Relaxed structures from a DFT study of Mg in place of Al paired with Hf in place of Al at the 180° domain wall on (11-20) in wurtzite AlN

They can include metastable forms and reference structures, such as a clean host or a free molecule. Learned potentials proposed many of the starting structures, and made any amorphous part.

The defect with the wall at one place (Al118HfMgN120), relaxed in r2SCAN+rVV10:
240
Lattice="9.9454 0 0 0 10.7515 0 -0.0003 2.6871 23.3518" pbc="T T T"
N 2.795 2.968 0.822
Al 4.708 2.979 0.825
N 7.768 2.971 0.826
Al 9.682 2.981 0.827
N 0.31 4.742 0.825
Al 2.224 4.73 0.826
N 5.281 4.741 0.823
Al 7.195 4.731 0.827
N 2.794 8.342 0.823
N 7.768 8.345 0.825
Al 4.708 8.353 0.827
Al 9.683 8.356 0.828
N 0.312 10.117 0.834
Al 2.226 10.105 0.831
N 5.279 10.115 0.829
Al 7.193 10.106 0.835
Al 4.695 0.273 2.349
Al 9.669 0.274 2.35
Al 2.21 2.06 2.344
Al 7.182 2.061 2.344
Al 4.696 5.649 2.345
Al 9.669 5.65 2.345
Al 2.209 7.436 2.346
Al 7.182 7.437 2.345
N 2.807 0.276 2.355
N 7.779 0.277 2.357
N 0.32 2.058 2.351
N 5.292 2.058 2.35
N 2.806 5.652 2.351
N 7.779 5.653 2.351
N 0.32 7.434 2.353
N 5.292 7.433 2.352
N 2.802 2.959 3.897
Al 4.698 2.96 3.894
N 7.774 2.96 3.895
Al 9.671 2.961 3.894
Al 2.212 4.75 3.896
N 0.315 4.752 3.898
N 5.288 4.751 3.898
Al 7.185 4.75 3.894
N 2.802 8.334 3.899
Al 4.698 8.336 3.897
N 7.774 8.335 3.899
Al 9.671 8.336 3.897
N 0.315 10.127 3.902
Al 2.212 10.125 3.898
N 5.288 10.126 3.901
Al 7.185 10.125 3.899
N 0.321 2.058 5.44
Al 2.21 2.06 5.445
N 5.292 2.057 5.442
Al 7.182 2.061 5.441
Al 4.696 5.649 5.447
N 2.806 5.652 5.445
N 7.779 5.653 5.442
Al 9.669 5.651 5.446
N 0.32 7.434 5.446
Al 2.21 7.436 5.448
N 5.292 7.433 5.446
Al 7.182 7.437 5.447
N 2.806 11.027 5.447
Al 4.696 11.024 5.449
N 7.779 11.028 5.447
Al 9.669 11.026 5.449
N 2.793 2.968 6.971
Al 4.707 2.979 6.962
N 7.771 2.972 6.96
Al 9.685 2.983 6.957
N 0.31 4.745 6.973
Al 2.224 4.731 6.966
N 5.28 4.741 6.973
Al 7.195 4.732 6.961
N 2.795 8.342 6.975
N 7.769 8.345 6.972
Al 4.709 8.354 6.967
Al 9.683 8.356 6.966
N 0.31 10.118 6.974
Al 2.224 10.105 6.968
N 5.281 10.116 6.975
Al 7.195 10.105 6.966
Al 2.897 2.04 8.6
Al 7.872 2.041 8.581
N 4.809 2.051 8.594
N 9.786 2.053 8.588
Al 0.412 5.67 8.604
N 2.326 5.655 8.603
Al 5.383 5.668 8.604
N 7.297 5.66 8.594
Al 2.897 7.418 8.607
N 4.811 7.43 8.603
Al 7.87 7.421 8.602
N 9.784 7.432 8.601
Al 0.412 11.042 8.604
N 2.326 11.029 8.604
Al 5.382 11.041 8.605
N 7.297 11.032 8.601
Al 0.43 2.964 10.105
N 2.317 2.963 10.126
Al 5.396 2.96 10.11
N 7.285 2.965 10.094
Al 2.912 4.748 10.126
N 4.803 4.745 10.131
Al 7.884 4.75 10.111
N 9.774 4.746 10.127
Al 0.427 8.337 10.125
N 2.316 8.338 10.134
Al 5.396 8.337 10.126
N 7.287 8.345 10.127
Al 2.912 10.122 10.127
N 4.804 10.122 10.133
Al 7.885 10.124 10.12
N 9.773 10.122 10.13
Al 7.895 2.065 11.617
Al 2.907 2.056 11.671
N 4.8 2.055 11.661
N 9.787 2.066 11.653
Al 0.426 5.645 11.678
N 2.319 5.643 11.68
Al 5.392 5.652 11.677
N 7.29 5.66 11.655
Al 2.907 7.435 11.684
N 4.803 7.438 11.677
Al 7.885 7.436 11.666
N 9.781 7.434 11.674
Al 0.423 11.02 11.68
N 2.318 11.018 11.681
Al 5.395 11.019 11.683
N 7.3 11.024 11.691
N 7.247 3.034 13.098
Al 0.455 2.959 13.203
N 2.355 2.954 13.233
Al 5.349 2.985 13.187
N 9.785 4.749 13.233
Al 2.9 4.763 13.243
N 4.795 4.769 13.234
Al 7.89 4.805 13.205
Al 0.428 8.32 13.23
N 2.322 8.326 13.236
Al 5.391 8.319 13.234
N 7.288 8.299 13.223
Al 2.906 10.115 13.228
N 4.799 10.111 13.222
Al 7.894 10.065 13.21
N 9.786 10.106 13.223
N 9.795 1.997 14.68
Al 2.952 2.061 14.8
N 4.915 2.052 14.78
Hf 7.794 2.06 14.797
N 2.317 5.649 14.794
N 7.286 5.635 14.784
Al 0.413 5.659 14.809
Al 5.392 5.652 14.797
Al 2.905 7.437 14.799
N 4.806 7.444 14.794
Al 7.883 7.428 14.797
N 9.776 7.457 14.781
N 7.247 10.855 14.797
Al 0.454 10.986 14.782
N 2.354 11.013 14.791
Al 5.348 10.957 14.798
N 2.497 2.952 16.347
N 9.783 10.124 16.349
Mg 0.456 2.972 16.386
Al 5.318 2.985 16.408
Al 2.917 4.758 16.356
N 4.816 4.79 16.357
Al 7.886 4.817 16.396
N 9.736 4.875 16.354
Al 0.419 8.324 16.357
N 2.315 8.326 16.352
Al 5.389 8.319 16.364
N 7.289 8.294 16.366
Al 2.898 10.117 16.369
N 4.794 10.112 16.367
Al 7.89 10.064 16.391
N 7.244 3.032 16.493
N 2.316 5.647 17.91
Al 0.412 5.658 17.91
Al 5.389 5.658 17.927
N 7.277 5.668 17.949
Al 2.899 7.436 17.915
N 4.795 7.444 17.917
Al 7.885 7.437 17.937
N 9.778 7.459 17.925
Al 0.411 11.019 17.934
N 2.315 11.014 17.913
Al 5.39 11.011 17.921
N 7.285 11.007 17.905
Al 2.915 12.808 17.92
N 4.815 12.796 17.946
Al 7.885 12.807 17.996
N 9.735 12.751 18.021
Al 0.412 2.945 19.48
N 2.316 2.954 19.47
Al 5.389 2.958 19.487
N 7.277 2.965 19.516
Al 2.897 4.745 19.46
N 4.796 4.749 19.468
Al 7.879 4.75 19.479
N 9.776 4.75 19.469
Al 0.423 8.333 19.476
N 2.319 8.331 19.468
Al 5.388 8.335 19.469
N 7.285 8.338 19.475
Al 2.903 10.124 19.466
N 4.801 10.124 19.472
Al 7.882 10.123 19.474
N 9.775 10.109 19.483
Al 0.421 5.644 21.02
N 2.312 5.648 21.015
Al 5.393 5.647 21.021
N 7.282 5.653 21.026
Al 2.909 7.432 21.02
N 4.798 7.432 21.017
Al 7.881 7.435 21.025
N 9.771 7.428 21.021
Al 0.42 11.025 21.025
N 2.311 11.024 21.016
Al 5.394 11.025 21.023
N 7.285 11.028 21.02
Al 2.904 12.811 21.024
N 4.793 12.806 21.03
Al 7.887 12.813 21.047
N 9.773 12.809 21.049
Al 5.379 2.978 22.548
Al 2.895 4.729 22.538
N 4.809 4.741 22.547
Al 7.868 4.731 22.545
N 2.324 8.341 22.545
N 7.295 8.344 22.548
Al 0.409 8.353 22.541
Al 5.381 8.353 22.539
Al 2.894 10.104 22.539
N 4.809 10.115 22.547
Al 7.869 10.105 22.542
Al 0.412 2.981 22.555
N 2.326 2.967 22.553
N 7.293 2.971 22.564
N 9.783 4.742 22.55
N 9.783 10.114 22.551

The defect with the wall at one place (Al118HfMgN120), relaxed in r2SCAN+rVV10:
240
Lattice="9.9454 0 0 0 10.7515 0 -0.0003 2.6871 23.3518" pbc="T T T"
N 2.803 2.968 0.811
Al 4.716 2.98 0.813
N 7.776 2.97 0.806
Al 9.692 2.979 0.808
N 0.319 4.74 0.79
Al 2.232 4.731 0.806
N 5.288 4.742 0.803
Al 7.202 4.729 0.787
N 2.803 8.346 0.809
N 7.776 8.349 0.798
Al 4.717 8.359 0.812
Al 9.691 8.358 0.806
N 0.317 10.119 0.806
Al 2.231 10.108 0.813
N 5.289 10.122 0.811
Al 7.204 10.111 0.808
N 2.813 0.277 2.34
Al 4.701 0.276 2.334
N 7.787 0.283 2.333
Al 9.679 0.275 2.329
N 0.326 2.059 2.333
Al 2.216 2.061 2.333
N 5.301 2.062 2.343
Al 7.19 2.063 2.328
N 2.817 5.652 2.332
Al 4.702 5.653 2.323
N 7.786 5.656 2.297
Al 9.677 5.652 2.303
N 0.327 7.434 2.33
Al 2.217 7.437 2.331
N 5.301 7.436 2.337
Al 7.19 7.441 2.316
N 0.329 4.747 3.838
Al 7.188 4.756 3.824
N 2.811 2.957 3.89
Al 4.705 2.958 3.892
N 7.777 2.962 3.897
Al 9.684 2.958 3.885
Al 2.218 4.747 3.875
N 5.293 4.755 3.887
N 2.81 8.333 3.885
Al 4.703 8.337 3.886
Al 9.682 8.339 3.879
N 7.783 8.351 3.859
N 0.327 10.123 3.875
Al 2.222 10.125 3.89
N 5.293 10.128 3.887
Al 7.188 10.126 3.87
N 7.826 5.728 5.303
N 0.328 2.031 5.411
Al 2.218 2.05 5.434
Al 7.188 2.003 5.418
N 5.292 2.06 5.448
N 2.78 5.648 5.436
Al 4.664 5.66 5.421
Al 9.735 5.661 5.382
N 5.295 7.438 5.441
N 0.327 7.459 5.436
Al 2.219 7.454 5.446
Al 7.191 7.495 5.41
N 2.813 11.015 5.443
Al 4.705 11.011 5.447
N 7.779 10.986 5.428
Al 9.679 11.005 5.428
N 0.266 4.683 6.883
N 7.825 2.79 7.007
N 2.779 2.944 7.001
Al 4.663 2.924 7.006
Al 9.736 2.891 6.988
Al 2.168 4.742 6.992
N 5.218 4.746 6.996
Hf 7.278 4.745 6.997
N 2.82 8.34 6.991
Al 4.704 8.338 7.003
N 7.772 8.321 6.998
Al 9.686 8.349 7.01
N 0.316 10.149 6.985
Al 2.213 10.125 7.002
N 5.3 10.129 7.001
Al 7.197 10.118 7.005
N 0.327 2.048 8.574
Al 7.191 2 8.598
Al 2.217 2.05 8.575
N 5.294 2.057 8.556
N 2.757 5.642 8.559
Al 4.663 5.659 8.589
Mg 9.764 5.669 8.611
N 5.273 7.449 8.562
Al 2.21 7.47 8.563
Al 7.177 7.484 8.595
N 0.362 7.589 8.56
N 2.808 11.011 8.558
Al 4.702 11.01 8.563
N 7.784 10.982 8.574
Al 9.687 11.006 8.569
N 7.699 5.704 8.675
N 2.819 2.94 10.117
Al 4.704 2.949 10.123
N 7.772 2.95 10.116
Al 9.686 2.949 10.142
Al 2.209 4.732 10.148
N 5.272 4.745 10.126
N 2.818 8.338 10.128
Al 4.702 8.338 10.129
N 7.78 8.347 10.141
Al 9.688 8.35 10.12
N 0.324 10.146 10.137
Al 2.217 10.124 10.124
N 5.295 10.13 10.118
Al 7.192 10.122 10.14
Al 7.177 4.747 10.18
N 0.362 4.673 10.251
N 0.318 2.042 11.694
Al 2.213 2.057 11.672
N 5.297 2.061 11.674
Al 7.193 2.059 11.681
N 2.818 5.649 11.685
Al 4.702 5.648 11.683
N 7.779 5.643 11.709
Al 9.686 5.629 11.695
N 0.319 7.435 11.675
Al 2.216 7.434 11.669
N 5.3 7.437 11.672
Al 7.198 7.434 11.681
N 2.811 11.019 11.674
Al 4.704 11.022 11.672
N 7.778 11.022 11.682
Al 9.677 11.018 11.684
N 2.811 2.962 13.22
Al 4.7 2.96 13.226
N 7.786 2.962 13.227
Al 9.679 2.961 13.233
Al 2.212 4.749 13.232
N 5.3 4.743 13.229
Al 7.189 4.745 13.25
N 2.812 8.336 13.221
Al 4.701 8.334 13.224
N 7.786 8.338 13.229
Al 9.676 8.33 13.228
N 0.326 10.114 13.23
Al 2.215 10.12 13.225
N 5.298 10.12 13.221
Al 7.188 10.12 13.231
N 0.326 4.744 13.261
Al 2.227 2.041 14.745
Al 7.202 2.039 14.748
Al 4.715 5.667 14.749
Al 2.229 7.417 14.745
Al 7.202 7.417 14.75
Al 4.714 11.041 14.744
Al 9.689 11.039 14.748
N 0.314 2.049 14.759
N 5.287 2.052 14.751
N 2.804 5.656 14.757
N 7.771 5.656 14.77
Al 9.687 5.667 14.765
N 0.314 7.428 14.757
N 5.287 7.429 14.751
N 2.801 11.03 14.75
N 7.773 11.029 14.754
Al 0.417 2.978 16.387
N 2.331 2.968 16.38
Al 5.387 2.978 16.384
N 7.301 2.965 16.382
Al 2.903 4.73 16.386
N 4.817 4.74 16.384
Al 7.873 4.727 16.395
N 9.786 4.738 16.395
N 2.332 8.344 16.38
N 7.301 8.344 16.382
Al 0.417 8.355 16.385
Al 5.387 8.355 16.383
Al 2.902 10.106 16.382
N 4.816 10.118 16.379
Al 7.875 10.105 16.385
N 9.789 10.116 16.383
Al 2.916 2.061 17.903
Al 7.889 2.059 17.904
Al 0.43 5.649 17.909
Al 5.402 5.649 17.905
N 2.32 5.652 17.912
N 7.291 5.652 17.915
Al 2.916 7.436 17.902
N 4.805 7.434 17.908
Al 7.889 7.436 17.902
N 9.779 7.433 17.909
Al 0.43 11.025 17.903
N 2.32 11.027 17.908
Al 5.402 11.025 17.902
N 7.292 11.027 17.909
N 4.806 12.809 17.91
N 9.779 12.808 17.912
Al 0.428 2.96 19.455
N 2.325 2.959 19.456
Al 5.4 2.96 19.454
N 7.297 2.959 19.456
Al 2.914 4.749 19.456
Al 7.887 4.749 19.457
N 4.811 4.751 19.458
N 9.784 4.75 19.46
Al 0.428 8.336 19.451
N 2.325 8.335 19.454
Al 5.401 8.336 19.452
N 7.297 8.335 19.453
Al 2.914 10.126 19.453
N 4.811 10.127 19.456
Al 7.887 10.126 19.452
N 9.784 10.127 19.456
Al 0.431 5.649 21.006
Al 5.403 5.65 21.007
N 2.321 5.652 21.005
N 7.293 5.652 21.004
Al 2.917 7.436 21.002
N 4.806 7.434 21
Al 7.89 7.436 20.999
N 9.78 7.434 20.998
Al 0.431 11.026 21.004
N 2.321 11.028 21.002
Al 5.403 11.026 21.004
N 7.293 11.029 21
Al 2.917 12.813 21.006
N 4.807 12.81 21.003
Al 7.89 12.812 21.005
N 9.78 12.809 21.003
Al 0.419 2.979 22.524
N 2.333 2.968 22.533
Al 5.389 2.98 22.525
N 7.303 2.969 22.529
Al 2.904 4.731 22.526
N 4.819 4.743 22.534
Al 7.878 4.729 22.523
N 9.791 4.74 22.531
N 2.336 8.346 22.528
N 7.3 8.347 22.518
Al 0.422 8.356 22.515
Al 5.386 8.358 22.519
Al 2.904 10.109 22.524
N 4.819 10.121 22.532
Al 7.877 10.107 22.519
N 9.792 10.117 22.528

The defect with the wall at one place (Al118HfMgN120), relaxed in r2SCAN+rVV10:
240
Lattice="9.9454 0 0 0 10.7515 0 -0.0003 2.6871 23.3518" pbc="T T T"
N 2.797 2.968 0.811
Al 4.711 2.98 0.814
N 7.77 2.97 0.81
Al 9.684 2.98 0.814
N 0.311 4.742 0.813
Al 2.225 4.73 0.816
N 5.283 4.741 0.812
Al 7.198 4.731 0.815
N 2.797 8.343 0.813
N 7.77 8.344 0.815
Al 4.711 8.354 0.816
Al 9.685 8.355 0.818
N 0.312 10.117 0.809
Al 2.225 10.105 0.812
N 5.283 10.116 0.808
Al 7.197 10.106 0.809
N 2.808 0.276 2.337
Al 4.697 0.274 2.327
N 7.782 0.278 2.329
Al 9.671 0.275 2.328
N 0.322 2.059 2.339
Al 2.212 2.061 2.333
N 5.294 2.057 2.34
Al 7.184 2.062 2.33
Al 4.698 5.648 2.334
Al 9.671 5.649 2.335
N 2.808 5.651 2.341
N 7.781 5.652 2.34
N 0.322 7.433 2.342
Al 2.211 7.435 2.335
N 5.294 7.432 2.341
Al 7.184 7.435 2.335
N 2.805 2.958 3.887
Al 4.702 2.96 3.886
N 7.775 2.961 3.883
Al 9.672 2.962 3.883
Al 2.213 4.749 3.887
N 0.316 4.753 3.889
N 5.291 4.75 3.888
Al 7.188 4.752 3.885
N 2.803 8.332 3.889
Al 4.7 8.334 3.885
N 7.775 8.335 3.889
Al 9.673 8.336 3.886
N 0.317 10.126 3.879
Al 2.212 10.123 3.879
N 5.291 10.125 3.877
Al 7.187 10.125 3.865
N 0.323 2.057 5.428
Al 2.211 2.059 5.434
N 5.295 2.055 5.438
Al 7.187 2.062 5.432
Al 4.697 5.647 5.436
N 2.808 5.651 5.435
N 7.781 5.657 5.435
Al 9.672 5.651 5.441
N 0.316 7.438 5.438
Al 2.206 7.433 5.438
N 5.297 7.431 5.434
Al 7.186 7.438 5.44
N 2.808 11.027 5.424
Al 4.69 11.025 5.417
N 7.783 11.027 5.407
Al 9.677 11.024 5.428
N 7.788 2.983 6.941
Al 7.192 4.726 6.947
N 0.332 10.126 6.95
N 5.256 10.104 6.943
Al 7.164 10.106 6.897
N 2.787 2.962 6.965
Al 4.699 2.979 6.959
Al 9.703 2.981 6.952
N 0.319 4.743 6.961
Al 2.23 4.729 6.96
N 5.277 4.737 6.961
N 2.79 8.331 6.968
Al 4.7 8.337 6.956
N 7.768 8.351 6.981
Al 9.695 8.365 6.967
Al 2.245 10.101 6.95
N 7.246 11.121 8.466
Al 2.889 2.058 8.615
N 4.798 2.074 8.604
Al 7.88 2.105 8.581
N 9.796 2.059 8.598
N 2.333 5.641 8.602
Al 5.38 5.646 8.605
N 7.296 5.613 8.592
Al 0.421 5.651 8.602
Al 2.896 7.402 8.601
N 4.806 7.41 8.586
Al 7.887 7.352 8.579
N 9.794 7.41 8.587
N 2.376 11.021 8.592
Al 0.458 11.053 8.579
Al 5.327 11.064 8.552
N 9.796 10.06 10.02
N 2.312 2.964 10.143
Al 5.395 2.965 10.14
N 7.282 2.954 10.134
Al 2.909 4.745 10.143
Al 7.887 4.739 10.142
N 4.802 4.751 10.143
N 9.773 4.767 10.129
N 7.245 8.17 10.139
Al 0.458 8.302 10.121
N 2.35 8.328 10.136
Al 5.353 8.27 10.137
Al 2.957 10.121 10.141
N 4.909 10.11 10.124
Hf 7.799 10.122 10.128
Al 0.416 2.975 10.153
Al 2.917 2.067 11.702
N 4.817 2.1 11.702
Al 7.887 2.128 11.742
N 9.736 2.188 11.698
Al 0.419 5.638 11.704
N 2.315 5.638 11.696
Al 5.389 5.631 11.71
N 7.29 5.607 11.711
Al 2.899 7.429 11.713
N 4.794 7.424 11.709
Al 7.891 7.378 11.736
N 9.784 7.439 11.691
Mg 0.455 11.035 11.73
N 2.496 11.013 11.689
Al 5.322 11.047 11.75
N 7.249 11.092 11.829
N 7.285 8.319 13.249
Al 0.412 2.971 13.253
N 2.315 2.958 13.255
Al 5.389 2.969 13.271
N 7.277 2.98 13.293
Al 2.899 4.748 13.258
Al 7.885 4.75 13.281
N 4.795 4.756 13.261
N 9.778 4.772 13.27
Al 0.412 8.331 13.276
N 2.315 8.326 13.256
Al 5.391 8.323 13.263
Al 2.916 10.12 13.261
N 4.816 10.108 13.288
Al 7.886 10.119 13.336
N 9.736 10.063 13.364
Al 2.897 2.058 14.806
N 4.795 2.061 14.811
Al 7.879 2.062 14.825
N 9.775 2.062 14.812
Al 0.423 5.644 14.822
N 2.319 5.644 14.812
Al 5.388 5.646 14.814
N 7.284 5.651 14.819
Al 2.902 7.436 14.811
N 4.8 7.435 14.814
Al 7.882 7.436 14.819
N 9.775 7.421 14.825
Al 0.411 11.008 14.824
N 2.315 11.018 14.812
Al 5.389 11.022 14.831
N 7.277 11.029 14.857
Al 0.418 2.953 16.361
N 2.315 2.956 16.36
Al 5.39 2.956 16.361
N 7.286 2.961 16.371
Al 2.905 4.746 16.36
N 4.801 4.747 16.363
Al 7.878 4.75 16.366
N 9.774 4.744 16.367
Al 0.416 8.335 16.364
N 2.314 8.333 16.361
Al 5.39 8.335 16.363
N 7.288 8.337 16.364
Al 2.9 10.125 16.363
N 4.796 10.123 16.374
Al 7.883 10.127 16.386
N 9.777 10.125 16.393
Al 2.905 2.062 17.91
N 4.802 2.061 17.913
Al 7.878 2.062 17.916
N 9.775 2.061 17.916
Al 0.419 5.644 17.912
N 2.316 5.646 17.91
Al 5.391 5.645 17.91
N 7.288 5.648 17.914
Al 2.904 7.437 17.909
N 4.802 7.436 17.912
Al 7.878 7.437 17.913
N 9.775 7.434 17.916
Al 0.421 11.023 17.925
N 2.317 11.023 17.917
Al 5.39 11.021 17.918
N 7.286 11.024 17.929
Al 0.421 2.96 19.458
N 2.317 2.959 19.461
Al 5.393 2.959 19.457
N 7.289 2.96 19.465
Al 2.907 4.749 19.456
N 4.803 4.749 19.461
Al 7.88 4.75 19.459
N 9.776 4.75 19.463
Al 0.42 8.334 19.46
N 2.317 8.333 19.461
Al 5.393 8.334 19.458
N 7.29 8.334 19.463
Al 2.907 10.124 19.46
N 4.803 10.124 19.467
Al 7.88 10.125 19.467
N 9.776 10.124 19.473
Al 0.425 5.649 21.011
Al 5.397 5.649 21.01
N 2.314 5.651 21.007
N 7.286 5.652 21.008
Al 2.911 7.435 21.01
N 4.8 7.432 21.008
Al 7.884 7.435 21.012
N 9.773 7.433 21.01
Al 0.425 11.025 21.017
N 2.314 11.027 21.011
Al 5.397 11.024 21.014
N 7.286 11.027 21.015
Al 2.911 12.811 21.009
N 4.8 12.808 21.007
Al 7.884 12.811 21.011
N 9.773 12.809 21.009
Al 0.412 2.979 22.528
N 2.327 2.968 22.535
Al 5.384 2.979 22.526
N 7.298 2.969 22.534
Al 2.898 4.73 22.528
N 4.812 4.741 22.536
Al 7.871 4.73 22.528
N 9.786 4.741 22.536
N 2.326 8.342 22.537
N 7.298 8.343 22.537
Al 0.412 8.354 22.53
Al 5.384 8.354 22.529
Al 2.898 10.104 22.53
N 4.812 10.115 22.538
Al 7.871 10.105 22.533
N 9.785 10.116 22.541

The defect with the wall at one place (Al118HfMgN120), relaxed in r2SCAN+rVV10:
240
Lattice="9.9454 0 0 0 10.7515 0 -0.0003 2.6871 23.3518" pbc="T T T"
N 2.798 2.968 0.812
Al 4.711 2.98 0.814
N 7.771 2.971 0.808
Al 9.685 2.98 0.814
N 0.312 4.742 0.813
Al 2.226 4.73 0.817
N 5.284 4.742 0.812
Al 7.198 4.731 0.813
N 2.797 8.343 0.814
N 7.771 8.345 0.813
Al 4.711 8.355 0.815
Al 9.685 8.355 0.817
N 0.313 10.116 0.808
Al 2.226 10.105 0.814
N 5.283 10.117 0.808
Al 7.198 10.106 0.806
N 2.808 0.276 2.339
Al 4.696 0.275 2.326
N 7.783 0.279 2.323
Al 9.672 0.275 2.325
N 0.322 2.059 2.339
Al 2.212 2.061 2.334
N 5.295 2.058 2.339
Al 7.185 2.062 2.326
Al 4.697 5.649 2.333
Al 9.671 5.65 2.334
N 2.808 5.651 2.343
N 7.782 5.653 2.337
N 0.322 7.433 2.342
Al 2.211 7.435 2.335
N 5.295 7.433 2.34
Al 7.184 7.435 2.331
N 2.804 2.959 3.889
Al 4.701 2.96 3.885
N 7.777 2.964 3.877
Al 9.674 2.962 3.885
N 0.318 4.752 3.887
Al 2.215 4.75 3.89
N 5.29 4.751 3.886
Al 7.187 4.753 3.882
N 2.804 8.333 3.889
Al 4.7 8.334 3.884
N 7.777 8.338 3.884
Al 9.675 8.336 3.887
N 0.322 10.124 3.874
Al 2.216 10.124 3.885
N 5.289 10.125 3.877
Al 7.186 10.126 3.858
N 0.317 2.063 5.434
Al 2.213 2.062 5.436
N 5.292 2.061 5.435
Al 7.191 2.065 5.418
N 2.802 5.646 5.442
Al 4.698 5.648 5.432
Al 9.675 5.648 5.434
N 7.777 5.656 5.429
N 0.313 7.441 5.441
Al 2.21 7.437 5.435
N 5.293 7.439 5.433
Al 7.19 7.441 5.428
N 2.804 11.022 5.437
Al 4.697 11.026 5.419
N 7.782 11.025 5.391
Al 9.68 11.024 5.412
Al 7.175 10.125 6.91
N 2.804 2.955 6.99
Al 4.69 2.962 6.982
N 7.788 2.985 6.954
Al 9.679 2.965 6.987
N 0.323 4.747 6.982
Al 2.209 4.743 6.994
N 5.292 4.743 6.979
Al 7.183 4.751 6.97
N 2.806 8.336 6.985
Al 4.69 8.334 6.977
N 7.776 8.34 7.001
Al 9.679 8.335 7.002
N 0.333 10.122 6.958
Al 2.224 10.122 6.993
N 5.294 10.119 6.967
N 7.765 11.118 8.369
Al 2.238 2.04 8.533
N 0.322 2.061 8.52
N 5.277 2.072 8.516
Al 7.183 2.116 8.478
N 2.793 5.64 8.524
Al 4.698 5.642 8.511
N 7.77 5.622 8.507
Al 9.69 5.662 8.513
N 0.33 7.418 8.517
Al 2.239 7.408 8.513
N 5.255 7.411 8.498
Al 7.164 7.354 8.485
N 2.831 11.018 8.531
Al 4.736 11.052 8.493
Al 9.705 11.056 8.46
N 9.735 10.052 10.033
N 9.791 4.764 10.147
N 4.973 10.114 10.135
Hf 7.705 10.112 10.139
Al 0.411 2.992 10.175
N 2.333 2.964 10.161
Al 5.381 2.983 10.171
N 7.292 2.958 10.153
Al 2.894 4.728 10.172
N 4.814 4.749 10.16
Al 7.88 4.723 10.168
N 7.248 8.154 10.17
Al 0.434 8.333 10.157
N 2.368 8.338 10.153
Al 5.328 8.267 10.163
Al 2.957 10.103 10.172
Al 2.916 2.062 11.7
N 4.81 2.094 11.707
Al 7.891 2.128 11.74
N 9.737 2.184 11.7
Al 0.423 5.639 11.701
N 2.311 5.64 11.7
Al 5.395 5.63 11.708
N 7.289 5.607 11.717
Al 2.895 7.426 11.713
N 4.784 7.416 11.716
Al 7.897 7.373 11.737
N 9.784 7.435 11.698
Mg 0.437 11.03 11.706
N 2.483 11.01 11.689
Al 5.33 11.053 11.765
N 7.246 11.105 11.851
Al 0.414 2.969 13.255
N 2.317 2.956 13.256
Al 5.39 2.97 13.275
N 7.277 2.981 13.296
Al 2.899 4.745 13.262
Al 7.888 4.748 13.286
N 4.795 4.755 13.262
N 9.781 4.771 13.27
Al 0.412 8.331 13.282
N 2.314 8.323 13.259
Al 5.39 8.322 13.267
N 7.284 8.318 13.251
Al 2.908 10.117 13.265
N 4.809 10.107 13.291
Al 7.89 10.119 13.341
N 9.739 10.064 13.362
Al 2.897 2.057 14.807
N 4.796 2.059 14.813
Al 7.878 2.061 14.826
N 9.775 2.061 14.813
Al 0.423 5.643 14.822
N 2.319 5.642 14.813
Al 5.388 5.645 14.815
N 7.284 5.651 14.821
Al 2.902 7.435 14.813
N 4.801 7.434 14.817
Al 7.881 7.436 14.821
N 9.774 7.419 14.828
Al 0.411 11.008 14.824
N 2.315 11.018 14.814
Al 5.388 11.02 14.834
N 7.276 11.028 14.861
Al 0.418 2.953 16.362
N 2.315 2.956 16.362
Al 5.39 2.956 16.363
N 7.287 2.961 16.373
Al 2.905 4.745 16.362
N 4.802 4.746 16.364
Al 7.878 4.749 16.367
N 9.775 4.743 16.369
Al 0.416 8.334 16.367
N 2.314 8.332 16.363
Al 5.39 8.334 16.365
N 7.288 8.336 16.367
Al 2.899 10.124 16.365
N 4.795 10.121 16.377
Al 7.884 10.126 16.389
N 9.777 10.124 16.394
Al 2.905 2.061 17.911
Al 7.878 2.062 17.917
Al 0.419 5.644 17.913
N 2.317 5.645 17.912
Al 5.392 5.644 17.912
N 7.288 5.648 17.915
Al 2.904 7.436 17.911
N 4.802 7.434 17.914
Al 7.879 7.437 17.914
N 9.775 7.434 17.918
Al 0.421 11.022 17.926
N 2.317 11.023 17.919
Al 5.39 11.02 17.919
N 7.286 11.024 17.931
N 4.802 12.811 17.914
N 9.775 12.812 17.917
Al 0.421 2.959 19.459
N 2.318 2.958 19.462
Al 5.393 2.958 19.458
N 7.29 2.96 19.465
Al 2.907 4.748 19.457
N 4.804 4.749 19.462
Al 7.88 4.749 19.459
N 9.777 4.749 19.464
Al 0.42 8.334 19.461
N 2.317 8.333 19.463
Al 5.393 8.334 19.459
N 7.29 8.334 19.464
Al 2.907 10.124 19.461
N 4.803 10.123 19.468
Al 7.88 10.124 19.468
N 9.777 10.124 19.474
Al 0.425 5.649 21.012
Al 5.397 5.649 21.01
N 2.314 5.651 21.008
N 7.287 5.651 21.008
Al 2.911 7.434 21.011
N 4.8 7.432 21.009
Al 7.884 7.435 21.012
N 9.773 7.432 21.011
Al 0.426 11.024 21.017
N 2.315 11.026 21.012
Al 5.397 11.024 21.014
N 7.286 11.027 21.015
Al 2.911 12.81 21.01
N 4.8 12.808 21.007
Al 7.884 12.811 21.011
N 9.774 12.808 21.009
Al 0.414 2.979 22.528
N 2.328 2.967 22.536
Al 5.383 2.98 22.526
N 7.297 2.969 22.532
Al 2.898 4.73 22.529
N 4.812 4.741 22.536
Al 7.872 4.73 22.527
N 9.786 4.74 22.537
N 2.327 8.342 22.538
N 7.298 8.344 22.536
Al 0.413 8.354 22.531
Al 5.384 8.354 22.529
Al 2.898 10.104 22.531
N 4.812 10.116 22.538
Al 7.872 10.104 22.532
N 9.786 10.115 22.541
